Relaxed structures from a DFT study of the reaction O-Hf(NEtMe)3* + Me2NNH2 → O-Hf(NEtMe)2(NHNMe2)* + HNEtMe (co-reactant's ligand exchange; following O-H* + Hf(NEtMe)4 → O-Hf(NEtMe)3* + HNEtMe; the grafted Hf is bonded to one O and one OH of the surface) on α-cristobalite SiO2(101) with 4.9 single silanols per nm²

They can include metastable forms and reference structures, such as a clean host or a free molecule. Learned potentials proposed many of the starting structures, and made any amorphous part.

A slab (C8H38HfN4O64Si32), relaxed in r2SCAN+rVV10 with the first 40 atoms held:
147
Lattice="12.8567 0 0 -2.0524 12.6918 0 0 0 27.5" pbc="T T F"
H 7.08 2.814 6
H 3.353 5.987 6
H -0.375 9.16 6
H 8.755 12.333 6
H 1.73 0.184 6.474
H 10.859 3.357 6.474
H 7.132 6.53 6.474
H 3.405 9.703 6.474
O 5.86 1.102 7.332
O 2.133 4.275 7.332
O 11.262 7.448 7.332
O 7.535 10.621 7.332
Si 6.589 2.542 7.355
Si 2.862 5.715 7.355
Si -0.866 8.888 7.355
Si 8.264 12.061 7.355
Si 2.254 0.294 7.843
O 9.266 0.518 7.774
Si 11.383 3.467 7.843
O 5.539 3.691 7.774
Si 7.656 6.64 7.843
O 1.812 6.864 7.774
Si 3.929 9.813 7.843
O 10.942 10.037 7.774
O 0 2.816 7.898
O 9.129 5.989 7.898
O 5.402 9.162 7.898
O 1.675 12.335 7.898
Si 5.232 0.017 8.345
O 2.383 1.84 8.29
Si 1.505 3.19 8.345
O 11.512 5.013 8.29
Si 10.634 6.363 8.345
O 7.785 8.186 8.29
Si 6.907 9.536 8.345
O 4.058 11.358 8.29
O 7.806 2.577 8.414
O 4.078 5.75 8.414
O 0.351 8.923 8.414
O 9.48 12.096 8.414
Si 1.65 8.062 8.848
Si 9.108 1.719 8.853
O 10.407 2.678 8.865
Si 5.378 4.893 8.855
O 6.68 5.849 8.863
O 2.951 9.021 8.863
Si 10.782 11.238 8.855
O -0.776 12.197 8.862
O 5.205 0.674 9.823
O 1.511 3.85 9.811
O 10.649 7.005 9.825
O 6.933 10.185 9.821
O 1.465 7.435 10.323
O 8.94 1.142 10.357
O 5.204 4.332 10.361
O 10.602 10.665 10.355
O 5.448 8.542 11.226
Si 4.544 0.474 11.285
O 0.069 2.199 11.255
Si 0.835 3.627 11.251
O 9.173 5.375 11.258
Si 9.97 6.785 11.265
Si 6.253 9.944 11.256
O 1.697 11.76 11.293
O -0.2 4.829 11.568
O 8.961 8.004 11.587
O 5.237 11.158 11.587
O 3.57 1.701 11.668
Si 9.411 1.376 11.891
Si 5.661 4.567 11.899
Si 1.929 7.7 11.851
Si 11.082 10.882 11.891
O 3.399 7.094 12.143
O 2.055 9.274 12.132
O 10.879 0.783 12.187
O 9.501 2.945 12.249
O 7.125 3.946 12.183
O -0.316 10.261 12.158
O -1.663 12.453 12.248
O 5.796 6.139 12.251
O 5.769 0.49 12.355
Si 12.438 1.148 12.397
O 1.996 3.698 12.365
Si 8.675 4.323 12.392
O 11.121 6.806 12.403
Si 4.939 7.5 12.368
O 7.401 9.971 12.395
Si 1.243 10.651 12.402
Si -0.404 5.944 12.728
Si 8.736 9.121 12.742
Si 5.016 12.302 12.7
O 8.347 0.589 12.837
Si 3.304 2.845 12.802
O 0.867 6.94 12.812
O 10.002 10.118 12.83
O 4.601 3.822 12.86
O 5.162 8.206 13.825
O -0.155 1.813 13.861
O 8.93 4.976 13.865
O 1.598 11.184 13.855
O -0.738 5.215 14.149
H 0.77 1.828 14.16
O 2.917 2.241 14.239
H 9.851 4.963 14.163
H 6.067 8.171 14.164
O 8.385 8.399 14.161
O 4.691 11.581 14.151
H -0.308 4.371 14.326
H 8.803 7.552 14.348
H 4.948 10.654 14.268
H 5.682 1.477 14.654
H 3.663 1.821 14.798
H 2.199 8.557 14.751
H -0.973 10.522 15.129
H 1.995 0.14 15.268
N 4.999 1.041 15.269
H 10.615 11.717 15.432
Hf 2.59 11.638 15.525
H 7.56 0.612 15.796
C 1.976 8.464 15.816
C -1.357 11.238 15.859
H 1.654 7.438 15.998
H 1.137 9.124 16.05
C -0.29 12.28 16.184
H 7.145 2.254 16.35
H 4.004 8.082 16.376
N 3.696 10.151 16.435
N 5.616 0.816 16.568
C 7.032 1.181 16.559
C 3.207 8.794 16.641
H 5.727 9.578 16.637
H -1.673 10.687 16.746
N 0.949 11.722 16.712
H 1.355 0.329 16.893
H 5.402 11.3 16.885
C 5 10.3 17.045
H 7.469 0.962 17.534
H 5.04 2.639 17.474
H 3.847 1.311 17.553
C 4.903 1.56 17.612
H 2.994 8.631 17.712
H 4.966 10.128 18.132
H 0.12 10.379 18.143
C 0.825 11.218 18.062
H 1.794 10.864 18.42
H 5.288 1.26 18.588
H 0.474 12.001 18.753

A slab (C8H38HfN4O64Si32), relaxed in r2SCAN+rVV10 with the first 40 atoms held:
147
Lattice="12.8567 0 0 -2.0524 12.6918 0 0 0 27.5" pbc="T T F"
H 7.08 2.814 6
H 3.353 5.987 6
H -0.375 9.16 6
H 8.755 12.333 6
H 1.73 0.184 6.474
H 10.859 3.357 6.474
H 7.132 6.53 6.474
H 3.405 9.703 6.474
O 5.86 1.102 7.332
O 2.133 4.275 7.332
O 11.262 7.448 7.332
O 7.535 10.621 7.332
Si 6.589 2.542 7.355
Si 2.862 5.715 7.355
Si -0.866 8.888 7.355
Si 8.264 12.061 7.355
Si 2.254 0.295 7.843
O 9.267 0.518 7.773
Si 11.383 3.467 7.843
O 5.539 3.691 7.773
Si 7.656 6.64 7.843
O 1.812 6.864 7.773
Si 3.929 9.813 7.843
O 10.941 10.037 7.773
O 0 2.816 7.898
O 9.129 5.989 7.898
O 5.402 9.162 7.898
O 1.675 12.335 7.898
Si 5.232 0.017 8.345
O 2.383 1.84 8.29
Si 1.505 3.19 8.345
O 11.512 5.013 8.29
Si 10.634 6.363 8.345
O 7.785 8.186 8.29
Si 6.907 9.536 8.345
O 4.058 11.358 8.29
O 7.806 2.577 8.414
O 4.078 5.75 8.414
O 0.351 8.923 8.414
O 9.481 12.096 8.414
Si 5.381 4.897 8.841
Si 1.649 8.064 8.846
Si 10.776 11.237 8.85
Si 9.103 1.714 8.854
O 10.407 2.672 8.865
O 6.683 5.85 8.864
O 2.951 9.018 8.865
O -0.775 12.189 8.866
O 5.271 0.628 9.838
O 1.548 3.794 9.846
O 10.677 7.007 9.822
O 6.901 10.223 9.809
O 8.906 1.122 10.345
O 5.195 4.338 10.341
O 1.448 7.447 10.326
O 10.538 10.657 10.337
O 9.343 5.233 11.205
O 5.469 8.557 11.183
Si 4.628 0.381 11.297
O 0.175 2.068 11.27
Si 0.926 3.503 11.304
Si 10.044 6.694 11.265
Si 6.25 9.99 11.268
O 1.754 11.676 11.267
O 3.65 1.629 11.624
O 8.97 7.837 11.637
O -0.12 4.685 11.661
O 5.265 11.163 11.731
Si 1.962 7.651 11.845
Si 9.421 1.247 11.873
Si 5.714 4.576 11.851
Si 11.078 10.778 11.858
O 10.92 0.678 12.046
O -0.307 10.136 11.969
O 7.186 3.955 12.067
O 3.444 7.046 12.055
O 5.849 6.143 12.228
O 2.083 9.213 12.213
O 9.497 2.811 12.305
Si 8.746 4.237 12.339
Si 4.97 7.495 12.296
O 7.461 9.903 12.347
Si 1.209 10.576 12.333
O -1.637 12.325 12.314
O 5.766 0.397 12.443
Si 12.456 1.024 12.373
O 11.214 6.729 12.381
O 2.07 3.527 12.452
Si 8.746 9.013 12.732
Si 3.448 2.74 12.788
O 4.677 3.803 12.817
Si -0.332 5.859 12.757
O 0.95 6.84 12.816
O 10.052 9.965 12.815
O 8.461 0.402 12.853
Si 4.999 12.254 12.993
O 8.955 4.937 13.803
O 5.138 8.217 13.762
H 4.654 10.126 13.842
O 1.36 11.148 13.816
O -0.255 1.694 13.856
H 6.247 2.449 13.928
H 9.867 4.941 14.127
H 6.041 8.222 14.113
O 4.496 11.055 14.095
O 3.271 2.063 14.246
O -0.69 5.194 14.205
O 8.36 8.333 14.166
H 0.598 1.566 14.289
H 7.986 2.389 14.299
H 8.692 7.442 14.32
H -0.29 4.339 14.393
H 4.01 1.519 14.59
C 6.99 2.139 14.651
H 1.016 8.623 14.787
N 6.895 0.687 14.859
H 8.947 0.554 15.326
H -0.32 12.461 15.316
Hf 2.533 11.265 15.389
N 5.615 0.41 15.463
H 6.814 2.656 15.601
C 7.99 0.288 15.773
C 0.975 8.423 15.859
H 5.897 11.907 15.932
H 0.431 7.486 15.988
H 2.909 7.484 15.972
H 5.506 1.032 16.263
H 0.401 9.222 16.336
N 3.14 9.54 16.311
C -0.143 12.531 16.391
C 2.369 8.317 16.452
H 5.037 8.607 16.46
H 7.874 0.807 16.729
H 1.834 0.898 16.685
N 1.158 11.977 16.709
H 5.014 10.333 16.848
C 4.441 9.406 16.927
H -0.96 11.992 16.891
H 2.292 8.052 17.521
H 4.359 9.167 17.998
C 1.471 12.013 18.13
H 2.548 11.841 18.259
H 3.327 0.33 18.528
H 0.973 9.972 18.623
H -0.36 11.104 18.882
C 0.72 10.977 18.963
H 0.987 11.064 20.018
